Relaxed structures: amorphous SiO2/HfO2 with an oxide layer of 75% Gd and 25% La

Each slab has the added oxide between SiO2 below and HfO2 above. Learned potentials melted, quenched and relaxed it. DFT then relaxed only its middle, for up to 12 steps.

A slab (Gd6Hf24La2O108Si24), relaxed in r2SCAN:
164
Lattice="10.5 0 0 0 10.5 0 0 0 29" pbc="T T F"
O 4.412 6.795 5.098
O 7.144 5.593 5.199
O 6.762 8.245 5.238
O 9.366 8.758 5.247
O 7.743 0.365 5.432
O 1.712 7.989 5.428
O 1.966 5.513 5.634
Si 6.051 6.814 5.613
O 9.973 4.476 5.681
Si 2.872 6.86 5.819
Si 7.913 9.271 5.827
O 7.751 3.126 5.977
Si 8.308 4.665 6.003
O 5.55 1.588 6.108
Si 0.274 8.526 6.066
Si 7.18 1.645 6.307
Si 0.908 4.649 6.54
O 0.64 10.018 6.557
O 3.124 0.401 6.659
O 1.903 3.441 7.063
Si 4.538 0.977 7.226
O 5.881 6.712 7.225
O 10.245 7.582 7.266
O 8.402 5.485 7.4
O 3.268 7.054 7.397
Si 1.796 0.036 7.529
O 7.734 9.245 7.476
O 4.245 4.676 7.601
O 7.498 1.3 7.885
O 0.429 5.288 7.973
Si 4.544 6.226 7.983
Si 3.195 3.532 8.075
Si 9.655 6.299 8.051
O 5.365 10.351 8.076
O 4.045 2.17 8.184
O 1.057 1.199 8.423
Si 6.973 10.341 8.434
O 2.264 9.379 8.574
O 2.746 3.997 9.522
O 4.53 6.555 9.539
O 9.332 6.473 9.632
O 10.269 9.204 9.819
O 7.595 10.053 9.896
Si 0.755 1.393 9.996
Si 1.418 9.215 10
O 9.64 1.202 10.182
O 6.918 6.164 10.31
Si 9.109 10.153 10.526
O 1.594 0.196 10.778
O 0.917 2.793 10.788
Si 8.412 5.715 10.776
Si 5.524 6.748 10.775
O 1.961 7.945 10.82
O 8.556 4.135 10.926
Si 2.091 3.965 10.979
O 1.324 5.377 11.244
O 5.544 8.296 11.254
Si 1.463 6.843 11.941
O 4.913 5.815 11.985
O 3.149 3.497 12.052
O 9.121 10.179 12.106
Gd 9.287 2.536 12.238
O 8.586 6.408 12.26
Si 5.358 9.069 12.69
O 0.314 7.444 12.835
O 4.254 10.223 12.806
O 7.199 1.942 13.088
Gd 5.069 3.434 13.082
O 2.609 6.554 13.122
Si 4.2 6.339 13.371
O 6.713 9.264 13.542
O 9.585 4.292 13.682
Si 8.616 5.616 13.731
O 4.709 7.832 13.661
Gd 2.341 0.582 13.8
O 0.465 1.928 13.763
O 7.077 5.136 13.925
Gd 8.957 8.873 13.864
O 4.518 5.208 14.441
O 3.701 2.362 14.486
O 0.854 9.519 14.542
Si 7.057 1.643 14.672
O 9.146 6.718 14.833
O 6.169 2.971 15.083
La 1.175 7.486 15.122
O 6.077 0.605 15.532
O 8.459 1.425 15.464
La 10.305 2.997 15.576
Gd 5.24 8.922 15.625
Hf 6.252 5.054 15.84
O 3.251 0.28 15.945
O 6.336 7.046 15.995
O 8.418 9.27 16.035
Hf 4.625 2.139 16.233
O 8.225 4.138 16.248
O 3.297 7.84 16.165
O 4.803 4.035 16.868
Hf 7.86 0.257 17.25
O 1.196 1.907 17.466
O 1.471 6.001 17.539
Gd 7.901 7.545 17.538
Hf 2.388 0.255 17.716
O 6.526 2.013 17.729
O 1.188 8.985 17.67
O 6.335 9.302 17.655
O 6.881 5.38 17.917
Hf 2.733 7.532 18.009
Hf 7.937 3.543 18.088
O 3.921 1.515 18.158
O 9.064 1.752 18.186
O 8.867 9.613 18.613
O 9.752 4.087 18.715
O 3.596 9.383 18.692
O 9.671 7.063 18.905
O 4.358 6.974 18.956
Hf 0.294 2.224 19.219
Hf 0.522 5.567 19.231
Hf 0.016 8.886 19.326
Hf 5.326 2.168 19.414
Hf 5.465 5.393 19.377
Hf 5.436 8.953 19.403
O 4.322 3.861 19.632
O 1.16 0.33 19.669
O 1.557 7.347 19.843
O 6.701 7.375 19.813
O 6.261 0.289 19.88
O 6.85 3.684 19.853
O 1.433 3.778 19.851
O 0.237 5.541 21.45
O 0.238 2.042 21.45
O 5.484 2.043 21.474
O 5.484 5.542 21.473
O 0.237 9.041 21.45
O 5.483 9.042 21.474
O 2.766 2.035 21.659
O 8.011 2.044 21.658
O 2.765 5.537 21.657
O 8.011 5.542 21.658
O 2.766 9.038 21.66
O 8.009 9.043 21.66
Hf 1.652 0.287 21.938
Hf 1.652 3.786 21.935
Hf 1.651 7.287 21.935
Hf 6.896 0.293 21.955
Hf 6.896 3.792 21.956
Hf 6.896 7.291 21.956
Hf 9.488 2.041 23.038
Hf 9.488 5.54 23.038
Hf 9.487 9.041 23.038
Hf 4.231 2.036 23.057
Hf 4.23 5.536 23.055
Hf 4.232 9.036 23.057
O 0.279 0.291 23.406
O 5.527 0.29 23.43
O 0.282 3.788 23.406
O 5.527 3.79 23.431
O 0.281 7.292 23.405
O 5.527 7.288 23.43
O 3.083 0.286 23.478
O 8.34 0.294 23.473
O 3.084 3.787 23.473
O 8.342 3.793 23.474
O 3.083 7.286 23.473
O 8.342 7.291 23.472

A slab (Gd6Hf24La2O108Si24), relaxed in r2SCAN:
164
Lattice="10.5 0 0 0 10.5 0 0 0 29" pbc="T T F"
O 4.008 6.889 5.299
O 0.987 2.714 5.437
O 1.86 5.415 5.426
O 1.375 8.033 5.483
O 0.278 0.039 5.63
O 5.607 4.732 5.67
O 6.736 7.254 5.684
O 9.162 8.438 5.837
Si 2.464 6.873 5.896
O 5.872 1.86 6.02
Si 5.41 6.345 5.994
Si 0.933 4.253 6.059
Si 0.179 8.973 6.136
O 9.908 4.815 6.165
Si 1.073 1.298 6.289
O 6.916 9.828 6.283
O 2.594 0.757 6.51
Si 6.163 3.413 6.487
O 7.766 3.491 6.505
Si 7.649 8.38 6.475
Si 6.219 0.589 7.017
Si 8.824 4.387 7.305
O 2.664 7.051 7.516
O 1.383 4.031 7.588
O 5.21 6.527 7.592
O 4.829 0.07 7.713
O 0.377 8.959 7.735
O 0.527 1.597 7.819
Si 3.307 0.58 7.965
O 5.564 3.476 7.988
O 8.032 5.595 7.985
O 7.292 1.156 8.13
O 7.77 8.082 8.085
Si 3.836 6.4 8.443
O 9.531 3.603 8.545
O 3.392 2.081 8.588
Si 0.557 3.048 8.567
O 3.46 4.846 8.566
Si 4.21 3.451 8.851
O 2.446 10.055 8.927
Si 7.853 6.801 9.083
Si 0.732 9.737 9.066
O 9.747 0.061 9.335
Si 8.203 0.65 9.513
O 3.939 7.1 9.865
O 6.513 6.638 9.973
O 1.083 2.814 10.077
O 9.1 7.025 10.13
O 0.967 8.697 10.274
O 8.207 2.021 10.389
O 4.598 3.572 10.416
O 7.48 10.081 10.545
Si 5.229 7.146 10.848
O 5.397 8.726 11.25
Si 1.491 1.985 11.407
O 0.961 0.46 11.483
O 3.125 1.839 11.654
Si 7.468 2.562 11.734
Si 9.242 7.397 11.734
Si 4.522 2.732 11.771
Si 6.856 9.231 11.788
Si 1.056 9.332 11.759
O 5.922 1.885 11.854
O 7.515 4.155 11.907
O 7.749 7.903 12.14
O 4.957 6.384 12.214
O 10.125 8.723 12.321
O 9.878 6.217 12.602
O 1.05 2.79 12.742
O 2.208 8.907 12.765
O 8.191 2.026 13.081
O 4.358 3.474 13.19
Gd 9.436 4.121 13.265
O 6.526 9.797 13.262
Gd 5.697 5.344 13.883
Gd 4.225 9.038 14.001
O 4.048 0.78 14.073
Hf 2.631 2.123 14.052
Gd 6.376 1.264 14.39
O 7.869 5.046 14.621
La 0.618 7.66 14.577
O 1.34 5.545 14.961
O 5.914 7.39 14.952
O 1.323 0.968 15.059
O 8.259 0.12 15.251
O 9.699 3.029 15.269
O 2.846 3.325 15.505
O 9.085 7.774 15.54
Hf 7.389 8.711 15.479
O 2.613 8.846 15.496
O 3.944 5.663 15.553
O 5.656 10.071 15.786
Hf 9.859 1.033 15.852
Si 2.515 4.883 15.859
O 6.626 2.853 15.974
Hf 8.195 4.05 16.231
O 0.15 9.794 16.622
Hf 2.103 10.318 16.718
Gd 5.338 6.57 17.172
O 1.833 4.705 17.385
O 6.933 8.472 17.412
O 3.918 0.906 17.562
O 9.294 1.889 17.57
O 1.456 1.583 17.734
O 9.549 4.639 17.66
O 7.055 5.128 17.682
O 4.186 8.379 17.731
Hf 5.467 9.956 17.776
Gd 5.558 2.983 18.011
O 4.318 4.792 18.025
Hf 0.484 3.261 18.138
O 6.734 0.796 18.453
La 10.101 8.389 18.675
O 1.833 9.678 18.679
O 1.766 6.839 19.105
Hf 8.356 4.836 19.307
Hf 2.866 5.088 19.297
Hf 2.894 1.399 19.352
Hf 8.349 1.443 19.36
O 7.18 3.167 19.437
Hf 3.126 8.286 19.423
O 1.8 3.294 19.601
O 4.244 2.781 19.786
O 9.656 3.165 19.79
O 9.347 6.516 19.789
O 4.265 6.611 19.848
O 4.235 10.131 19.802
O 9.467 10.277 19.76
O 8.283 4.855 21.447
O 8.28 8.363 21.447
O 3.03 1.349 21.462
O 8.28 1.353 21.45
O 3.029 4.849 21.462
O 3.026 8.356 21.462
O 0.312 4.851 21.649
O 5.558 4.854 21.648
O 5.555 8.354 21.649
O 0.311 1.354 21.653
O 5.558 1.351 21.655
O 0.309 8.355 21.655
Hf 4.444 3.102 21.942
Hf 9.697 3.101 21.932
Hf 4.443 6.603 21.942
Hf 9.699 6.603 21.931
Hf 4.441 10.102 21.945
Hf 9.695 10.105 21.935
Hf 1.781 1.35 23.047
Hf 7.035 1.351 23.038
Hf 1.78 4.848 23.046
Hf 7.034 4.854 23.032
Hf 1.779 8.352 23.048
Hf 7.032 8.354 23.034
O 3.078 3.098 23.418
O 8.328 3.104 23.403
O 3.078 6.601 23.418
O 8.331 6.606 23.4
O 3.077 10.101 23.423
O 8.329 10.105 23.41
O 0.633 3.103 23.469
O 5.888 3.106 23.463
O 0.636 6.6 23.463
O 5.889 6.604 23.462
O 0.633 10.104 23.469
O 5.887 10.101 23.467

A slab (Gd6Hf24La2O108Si24), relaxed in r2SCAN:
164
Lattice="10.5 0 0 0 10.5 0 0 0 29" pbc="T T F"
O 7.545 0.778 5.018
O 10.329 0.141 5.134
O 1.851 8.677 5.246
O 4.796 1.503 5.362
O 2.276 0.732 5.512
O 6.737 3.185 5.53
O 2.401 5.958 5.464
Si 8.825 0.057 5.747
O 4.416 7.71 5.747
O 8.548 8.969 5.742
Si 6.364 1.635 5.775
Si 1.202 10.078 5.839
O 6.147 5.694 5.942
Si 2.773 7.508 5.899
O 2.776 3.269 6.022
Si 3.366 1.736 6.129
Si 2.027 4.667 6.432
O 0.393 4.509 6.478
Si 6.69 4.343 6.643
O 9.346 6.672 6.683
Si 5.548 6.995 6.704
Si 8.456 7.984 7.007
O 8.212 4.478 7.185
O 6.854 7.806 7.215
O 8.913 0.657 7.279
Si 9.656 5.201 7.294
O 6.475 1.238 7.357
O 0.888 9.844 7.43
O 2.497 7.604 7.499
O 3.584 1.217 7.644
O 5.593 3.934 7.785
O 2.55 5.073 7.92
O 4.798 6.534 8.064
Si 7.773 1.135 8.341
O 9.142 8.653 8.312
Si 3.217 6.475 8.41
Si 0.05 9.358 8.732
O 10.115 5.268 8.841
Si 4.202 1.196 9.165
O 8.523 2.108 9.407
Si 5.448 3.818 9.43
O 4.799 10.222 9.436
O 5.472 2.182 9.555
O 7.515 10.495 9.588
O 10.213 0.106 9.708
O 0.908 8.378 9.681
O 3.93 4.177 9.997
O 3.007 6.831 9.973
O 1.284 3.681 10.134
O 3.017 1.709 10.168
Si 8.92 0.783 10.338
O 6.468 4.701 10.274
Si 0.055 4.753 10.326
O 6.233 8.24 10.447
Si 6.033 9.803 10.445
Si 2.735 3.243 10.642
Si 1.608 7.356 10.707
O 0.677 6.094 11.013
O 9.427 4.126 11.229
Gd 5.505 6.544 11.545
O 6.021 0.105 11.8
O 8.88 0.811 11.864
O 2.054 8.002 12.109
O 2.763 3.417 12.291
Gd 7.598 4.003 12.357
O 5.335 4.065 12.666
O 3.472 5.865 12.852
O 4.516 8.13 13.018
O 6.998 6.234 13.061
Si 3.872 4.293 13.19
Si 3.084 7.431 13.277
Si 9 0.921 13.504
O 0.088 0.947 13.809
O 8.137 2.264 13.767
La 5.644 10.108 14.034
O 8.187 10.192 14.147
O 8.647 4.693 14.225
O 3.052 1.17 14.292
Gd 1.462 2.644 14.349
O 0.875 5.143 14.712
O 2.374 7.637 14.685
O 3.559 4.019 14.771
Hf 7.416 6.247 15.005
Gd 1.745 9.947 15.05
Si 9.919 4.747 15.231
O 7.186 8.16 15.477
O 5.96 1.36 15.635
O 10.36 8.709 15.576
O 6.272 4.793 15.668
O 3.941 9.707 15.708
O 10.118 3.236 15.82
Gd 7.573 2.771 15.933
Hf 8.658 9.433 16.064
O 9.306 5.972 16.167
O 1.466 1.433 16.28
Hf 4.277 4.999 16.439
Gd 0.968 6.891 16.385
O 8.964 0.894 16.538
O 4.778 6.845 16.543
La 3.969 1.446 16.618
O 2.03 8.759 17.239
Hf 4.068 8.484 17.337
O 2.434 5.168 17.374
Hf 10.426 1.879 17.507
O 4.914 3.679 17.736
O 8.698 3.348 17.851
O 8.597 9.11 18.023
O 5.001 10.135 18.029
O 1.178 0.358 18.662
O 1.261 2.959 18.786
O 0.916 6.829 18.859
O 3.488 7.915 19.142
Hf 1.59 4.942 19.263
Hf 1.674 8.671 19.3
O 9.344 1.434 19.445
O 3.758 1.893 19.502
O 6.324 1.884 19.578
Hf 5.1 3.491 19.713
Hf 8.699 10.036 19.677
Hf 5.128 0.283 19.839
Hf 8.552 3.329 19.775
Hf 1.906 1.441 20.068
O 6.848 4.374 20.233
O 10.216 4.413 20.229
O 3.299 4.505 20.225
O 10.431 9.422 20.344
O 6.809 9.798 20.312
O 3.112 10.16 20.336
O 1.565 3.036 21.915
O 5.066 3.036 21.913
O 8.569 3.038 21.911
O 1.558 8.287 21.908
O 5.067 8.286 21.908
O 8.577 8.288 21.908
O 1.565 0.314 22.102
O 5.066 0.311 22.104
O 8.568 0.314 22.099
O 1.564 5.562 22.104
O 5.065 5.561 22.105
O 8.566 5.563 22.1
Hf 3.313 4.447 22.398
Hf 6.816 4.447 22.395
Hf 10.314 4.445 22.395
Hf 3.313 9.7 22.391
Hf 6.819 9.699 22.39
Hf 10.316 9.695 22.393
Hf 1.565 1.78 23.497
Hf 5.067 1.783 23.494
Hf 8.568 1.781 23.493
Hf 1.563 7.034 23.492
Hf 5.066 7.033 23.491
Hf 8.568 7.033 23.491
O 3.315 0.634 23.919
O 6.817 0.634 23.918
O 10.316 0.63 23.92
O 3.316 3.076 23.87
O 6.818 3.075 23.866
O 10.312 3.073 23.869
O 3.314 5.887 23.92
O 6.816 5.886 23.918
O 10.313 5.882 23.92
O 3.312 8.326 23.859
O 6.818 8.326 23.86
O 10.316 8.325 23.871

A slab (Gd6Hf24La2O108Si24), relaxed in r2SCAN:
164
Lattice="10.5 0 0 0 10.5 0 0 0 29" pbc="T T F"
O 3.939 5.173 5.203
O 6.318 6.711 5.181
O 1.421 1.264 5.434
O 8.316 8.392 5.359
O 9.181 1.003 5.501
O 1.202 4.577 5.499
O 3.978 0.631 5.635
O 0.269 9.429 5.635
O 8.992 4.563 5.697
O 10.44 6.802 5.707
O 5.67 9.144 5.667
O 6.534 1.057 5.859
Si 5.37 5.598 5.872
Si 6.825 8.054 5.942
Si 0.126 0.5 6.018
O 6.305 4.277 6.029
Si 2.709 4.539 6.091
Si 9.786 8.22 6.065
Si 10.389 5.257 6.18
Si 5.329 0.082 6.31
Si 2.78 1.459 6.303
O 3.137 3.019 6.388
Si 7.97 1.132 6.582
Si 7.769 4.099 6.687
O 8.038 2.604 7.217
O 4.993 6.322 7.273
O 2.613 5.385 7.475
O 0.086 0.824 7.63
O 7.034 8.044 7.571
O 9.595 8.329 7.681
O 8.042 10.459 7.694
O 2.591 0.856 7.804
O 10.423 5.112 7.814
O 5.168 0.045 7.933
O 7.86 4.992 8.037
Si 3.793 6.082 8.316
Si 8.206 8.943 8.259
Si 1.27 0.757 8.731
Si 9.235 4.966 8.906
O 3.498 7.491 9.032
Si 4.979 0.681 9.412
O 4.453 4.981 9.457
O 4.286 2.175 9.561
O 1.295 9.903 9.593
O 0.921 1.976 9.706
O 9.131 6.327 9.763
O 8.017 9.19 9.834
O 9.404 3.681 9.864
O 6.433 0.817 10.094
O 4.136 10.003 10.199
Si 3.896 3.606 10.274
O 9.033 1.125 10.442
Si 3.788 8.391 10.371
Si 10.082 2.354 10.548
O 2.392 3.976 10.586
Si 7.802 0.105 10.669
O 10.262 8.392 11.071
Si 1.112 9.271 11.094
Si 9.562 6.947 11.198
O 5.047 7.808 11.207
O 2.436 8.299 11.27
O 4.765 3.66 11.724
Gd 5.711 5.856 11.917
O 0.03 5.977 11.978
O 8.098 7.051 11.995
O 0.038 2.662 12.067
O 7.504 10.271 12.187
O 1.05 10.313 12.289
Gd 1.36 4.439 12.395
O 4.621 1.254 12.92
La 5.484 9.726 12.901
Si 4.358 2.797 13.198
O 3.986 6.055 13.2
O 2.743 2.928 13.449
Si 8.052 6.942 13.633
O 7.133 5.582 13.728
Gd 1.128 1.326 13.797
O 6.919 8.067 14.059
O 5.176 3.491 14.356
O 9.441 7.093 14.397
Si 3.176 6.527 14.493
O 1.802 5.586 14.639
O 2.741 8.081 14.551
O 0.061 3.081 14.819
Gd 0.59 8.284 15.228
O 5.334 9.787 15.335
O 1.351 10.298 15.413
Gd 6.063 4.997 15.604
O 4.084 6.141 15.809
Hf 1.212 4.096 15.878
O 8.572 9.652 15.854
Hf 6.833 8.691 15.961
O 2.438 2.576 16.268
O 7.4 6.775 16.319
La 3.378 9.961 16.523
O 2.186 7.849 17.288
O 10.253 4.753 17.442
O 7.554 4.575 17.466
O 4.997 8.022 17.508
O 10.121 8.029 17.487
O 10.297 1.089 17.634
O 4.656 1.348 17.634
O 4.901 4.592 17.648
O 2.331 4.798 17.614
Hf 9.068 9.944 17.715
Hf 3.569 3.028 17.84
Hf 8.657 6.379 17.818
Hf 3.571 6.474 17.843
Gd 8.806 2.779 17.863
O 7.593 0.765 18.076
O 7.596 8.595 18.118
O 2.057 9.972 18.887
Hf 1.023 8.152 19.031
O 2.077 2.763 19.15
Hf 0.955 1.078 19.241
Hf 5.964 1.239 19.158
Hf 6.242 4.587 19.185
Hf 0.936 4.746 19.19
Hf 6.04 8.06 19.215
O 7.328 6.338 19.31
O 7.246 2.891 19.406
O 2.118 6.471 19.423
O 10.11 2.995 19.643
O 10.064 6.342 19.56
O 4.788 6.398 19.597
O 10.078 9.83 19.623
O 4.766 2.96 19.666
O 5.215 9.887 19.653
O 0.769 1.142 21.286
O 6.02 1.143 21.288
O 6.02 4.648 21.287
O 0.77 4.651 21.283
O 0.771 8.149 21.285
O 6.02 8.148 21.287
O 3.492 1.152 21.481
O 8.742 1.153 21.481
O 3.493 4.651 21.482
O 8.741 4.652 21.48
O 3.492 8.151 21.48
O 8.744 8.15 21.481
Hf 4.607 2.902 21.774
Hf 9.856 2.903 21.77
Hf 4.608 6.403 21.771
Hf 9.858 6.401 21.768
Hf 4.608 9.901 21.77
Hf 9.858 9.902 21.768
Hf 2.022 1.149 22.87
Hf 7.272 1.149 22.872
Hf 2.021 4.65 22.869
Hf 7.273 4.651 22.872
Hf 2.022 8.15 22.87
Hf 7.274 8.15 22.871
O 0.729 2.903 23.239
O 5.979 2.9 23.245
O 0.728 6.403 23.242
O 5.979 6.404 23.243
O 0.729 9.901 23.242
O 5.98 9.902 23.243
O 3.17 2.9 23.297
O 8.42 2.902 23.297
O 3.17 6.4 23.295
O 8.421 6.399 23.296
O 3.169 9.901 23.294
O 8.421 9.9 23.294

A slab (Gd6Hf24La2O108Si24), relaxed in r2SCAN:
164
Lattice="10.5 0 0 0 10.5 0 0 0 30" pbc="T T F"
O 1.486 5.811 5.458
O 2.027 2.975 5.714
O 1.448 0.438 5.751
O 0.643 8.482 5.814
O 9.312 0.175 6.132
O 3.98 1.221 6.129
O 10.128 4.132 6.21
Si 1.259 4.335 6.171
O 6.756 0.891 6.295
Si 2.407 1.551 6.447
Si 1.515 7.2 6.367
O 5.111 9.277 6.375
Si 0.287 9.986 6.374
O 3.102 7.544 6.58
Si 5.26 0.381 6.7
Si 8.188 0.898 7.107
Si 4.492 8.036 7.259
O 8.543 2.497 7.433
O 7.865 5.227 7.387
Si 9.067 4.085 7.466
O 5.612 6.841 7.454
O 1.867 4.511 7.674
O 0.76 6.857 7.773
O 0.387 9.993 7.997
O 2.063 1.444 8.078
O 5.217 0.581 8.3
Si 6.961 6.324 8.253
O 8.077 10.421 8.452
Si 0.943 5.465 8.594
O 10.018 4.666 8.717
O 7.754 7.709 8.685
O 4.125 8.691 8.715
Si 0.948 0.635 8.998
O 10.276 1.706 9.399
Si 7.735 9.16 9.398
Si 4.861 9.972 9.408
O 6.62 5.42 9.578
O 1.561 5.715 10.048
O 6.269 9.41 10
O 8.327 3.379 10.272
O 1.476 0.114 10.399
O 8.779 9.161 10.63
Si 9.539 2.369 10.682
O 4.086 10.457 10.724
Si 7.376 4.615 10.775
O 1.696 8.159 11.002
Si 1.514 6.61 11.385
O 8.229 5.757 11.546
O 8.881 1.172 11.594
O 0.15 3.15 11.582
Si 1.409 9.603 11.642
O 6.343 3.931 11.8
Si 8.991 10.069 11.954
O 0.115 6.491 12.156
Si 4.146 10.031 12.306
O 2.67 6.192 12.413
O 0.013 9.726 12.433
O 4.765 8.619 12.66
Si 9.249 5.966 12.786
O 2.533 9.938 12.779
O 4.808 0.752 13.1
O 4.099 4.079 13.056
Si 0.237 3.397 13.199
O 7.99 9.821 13.169
Si 5.692 4.074 13.28
O 9.499 4.471 13.489
Si 2.94 5.068 13.571
O 1.599 4.137 13.665
O 10.488 2.047 14.002
O 8.635 6.827 13.977
O 6.283 5.338 14.078
La 6.471 8.005 14.061
O 6.01 2.71 14.162
Gd 8.114 1.141 14.625
Si 4.974 1.437 14.58
O 3.45 5.91 14.836
Gd 2.672 8.132 15.087
O 3.559 1.748 15.213
O 6.019 0.534 15.444
Gd 8.117 4.999 15.473
O 0.77 7.117 15.512
Gd 1.437 1.299 15.64
O 4.815 8.522 15.703
O 8.382 2.91 15.89
O 7.478 8.842 16.027
O 9.634 0.55 16.074
O 1.719 9.73 16.338
La 9.7 8.632 16.541
O 2.323 4.506 16.952
O 6.683 5.626 17.036
Gd 4.371 5.701 16.964
O 9.439 5.934 17.007
Hf 5.86 9.518 17.086
Hf 1.062 6.046 17.218
O 2.789 7.19 17.223
O 0.761 2.419 17.415
Hf 9.203 2.011 17.485
O 7.524 0.843 17.938
O 4.485 0.117 18.055
O 5.146 7.916 18.298
O 0.557 7.708 18.411
Hf 7.967 5.903 18.524
Gd 2.506 9.127 18.493
O 8.755 3.897 18.597
O 4.195 4.045 18.56
Hf 2.203 3.284 18.659
O 8.432 7.837 18.703
O 9.79 0.726 19.008
O 0.974 4.897 19.05
O 2.383 0.913 19.241
Hf 7.73 0.717 19.911
O 6.388 5.76 19.895
Hf 4.532 0.695 19.97
O 6.147 2.179 20.022
O 6.221 9.933 20.044
Hf 9.937 8.002 20.096
Hf 5.234 3.987 20.221
Hf 9.995 4.074 20.195
Hf 5.198 7.562 20.229
O 1.009 2.775 20.315
O 1.018 9.305 20.296
Hf 0.678 0.762 20.372
O 9.211 6.006 20.494
O 3.92 6.11 20.624
O 3.792 9.304 20.558
O 8.836 2.411 20.747
O 3.712 2.613 20.656
O 8.831 9.572 20.728
O 4.919 0.747 22.284
O 10.166 0.756 22.272
O 4.923 4.249 22.282
O 10.168 4.254 22.276
O 4.923 7.742 22.287
O 10.17 7.751 22.277
O 2.392 0.742 22.468
O 7.638 0.757 22.476
O 2.393 4.242 22.47
O 7.641 4.259 22.481
O 2.397 7.741 22.475
O 7.641 7.754 22.479
Hf 3.509 2.494 22.761
Hf 8.754 2.506 22.761
Hf 3.511 5.99 22.765
Hf 8.756 6.005 22.765
Hf 3.509 9.493 22.766
Hf 8.754 9.506 22.759
Hf 0.919 0.744 23.856
Hf 6.17 0.752 23.87
Hf 0.92 4.242 23.859
Hf 6.17 4.252 23.872
Hf 0.921 7.742 23.86
Hf 6.172 7.749 23.874
O 4.876 2.501 24.239
O 10.127 2.502 24.232
O 4.873 5.993 24.247
O 10.124 6 24.238
O 4.873 9.499 24.245
O 10.123 9.506 24.23
O 2.068 2.491 24.283
O 7.319 2.503 24.292
O 2.065 5.989 24.284
O 7.318 6.005 24.297
O 2.064 9.492 24.284
O 7.316 9.503 24.289

A slab (Gd6Hf24La2O108Si24), relaxed in r2SCAN:
164
Lattice="10.5 0 0 0 10.5 0 0 0 29" pbc="T T F"
O 3.78 10.468 5.176
O 1.109 0.936 5.255
O 6.567 9.819 5.435
O 9.047 0.356 5.466
O 8.426 7.992 5.593
Si 2.573 0.771 5.936
Si 8.095 9.594 5.967
Si 10.237 1.318 6.09
O 10.096 2.97 6.1
O 6.473 6.124 6.092
Si 5.128 10.182 6.1
O 3.135 2.263 6.274
O 8.878 5.301 6.339
Si 7.968 6.648 6.449
O 5.051 3.951 6.62
O 5.435 1.147 6.782
O 4.681 8.892 6.985
Si 4.541 2.48 7.07
Si 9.962 4.317 7.062
Si 5.628 5.337 7.243
O 0.673 5.413 7.342
O 2.347 10.496 7.371
O 10.433 0.871 7.645
O 8.275 9.634 7.58
O 2.32 7.533 7.76
O 4.578 6.407 7.85
O 7.896 7.128 8.018
Si 3.906 7.888 7.999
Si 0.96 6.769 8.236
O 10.276 7.886 8.223
O 6.603 4.826 8.441
Si 1.273 0.52 8.476
O 9.624 3.639 8.509
Si 8.754 8.41 8.532
O 4.354 2.448 8.677
O 1.869 1.899 9.132
O 4.367 8.301 9.486
O 1 9.976 9.662
Si 3.14 2.721 9.756
O 1.215 6.379 9.762
O 2.74 4.296 10.008
Si 9.168 3.495 10.063
Si 6.664 4.836 10.063
O 8.52 8.612 10.103
O 8.264 2.171 10.425
O 8.256 4.803 10.454
O 6.013 6.237 10.573
O 6.078 3.449 10.733
Si 4.848 7.378 10.737
Si 2.253 5.659 10.764
O 10.427 3.441 11.073
O 6.317 0.55 11.23
O 3.538 2.197 11.224
O 3.554 6.533 11.193
Si 1.142 10.103 11.281
Si 6.882 2.115 11.353
Si 9.021 8.524 11.623
O 1.011 1.138 11.714
O 5.419 8.495 11.766
O 2.348 9.319 11.899
O 10.197 9.591 11.925
O 1.374 5.64 12.098
O 9.581 7.131 12.175
Si 0.451 2.523 12.315
Si 6.272 9.789 12.284
O 7.835 9.203 12.54
Si 3.288 2.644 12.795
O 7.082 2.3 12.939
O 1.745 3.192 13.003
Si 0.266 6.343 13.033
O 4.256 3.8 13.326
O 9.818 2.179 13.409
O 3.498 1.297 13.666
O 5.709 10.129 13.741
O 9.987 5.147 13.788
La 3.231 9.425 13.998
Gd 9.487 0.081 14.064
Gd 8.248 3.827 14.145
O 1.074 7.178 14.158
O 4.72 7.552 14.872
Gd 4.568 5.292 15.02
O 0.762 9.732 15.01
La 5.301 1.952 15.058
O 6.351 4.127 15.12
O 7.989 10.353 15.533
Gd 0.556 4.928 15.797
Gd 6.021 8.979 15.842
O 3.557 3.542 15.975
O 9.285 3.585 16.001
O 9.765 6.833 16.099
Hf 0.862 8.068 16.104
O 4.25 10.377 16.051
O 2.207 6.466 16.485
O 4.833 5.387 17.646
O 7.462 8.405 17.562
O 2.279 8.816 17.555
O 4.96 1.706 17.742
O 7.521 1.92 17.654
O 10.2 8.662 17.741
Gd 8.708 10.489 17.698
O 10.141 1.745 17.816
O 7.655 5.225 17.775
Hf 3.754 3.42 17.919
O 10.201 5.153 17.873
O 4.812 8.588 17.876
Hf 8.83 3.42 17.995
Hf 8.792 6.887 18.004
Hf 3.611 0.034 18.06
Hf 3.487 6.958 18.085
O 2.456 1.882 18.183
O 2.418 4.692 18.581
Hf 6.291 1.747 19.298
Hf 6.238 5.226 19.295
Hf 0.939 8.792 19.348
Hf 0.83 1.553 19.351
Hf 6.227 8.633 19.351
O 7.241 10.408 19.355
Hf 0.842 5.346 19.456
O 2.047 7.068 19.482
O 2.103 10.386 19.518
O 7.411 3.494 19.597
O 7.342 6.943 19.602
O 4.861 3.489 19.727
O 4.773 10.468 19.746
O 10.318 3.443 19.78
O 4.783 6.896 19.804
O 10.014 6.988 19.753
O 10.093 10.427 19.794
O 0.732 1.703 21.447
O 0.735 5.199 21.445
O 0.734 8.701 21.447
O 5.984 1.704 21.452
O 5.984 5.205 21.453
O 5.987 8.7 21.451
O 3.459 1.706 21.649
O 8.705 1.704 21.64
O 3.457 5.207 21.647
O 8.707 5.207 21.64
O 3.457 8.708 21.649
O 8.709 8.704 21.641
Hf 4.573 3.458 21.938
Hf 9.821 3.455 21.927
Hf 4.571 6.958 21.939
Hf 9.823 6.955 21.928
Hf 4.573 10.456 21.94
Hf 9.822 10.456 21.929
Hf 1.986 1.705 23.033
Hf 7.239 1.703 23.035
Hf 1.985 5.203 23.033
Hf 7.24 5.205 23.034
Hf 1.984 8.704 23.034
Hf 7.241 8.702 23.035
O 0.692 3.456 23.401
O 5.945 3.458 23.41
O 0.691 6.955 23.402
O 5.945 6.96 23.409
O 0.693 10.455 23.402
O 5.947 10.454 23.409
O 3.133 3.455 23.461
O 8.386 3.455 23.453
O 3.131 6.955 23.462
O 8.388 6.953 23.458
O 3.132 10.456 23.464
O 8.388 10.454 23.456
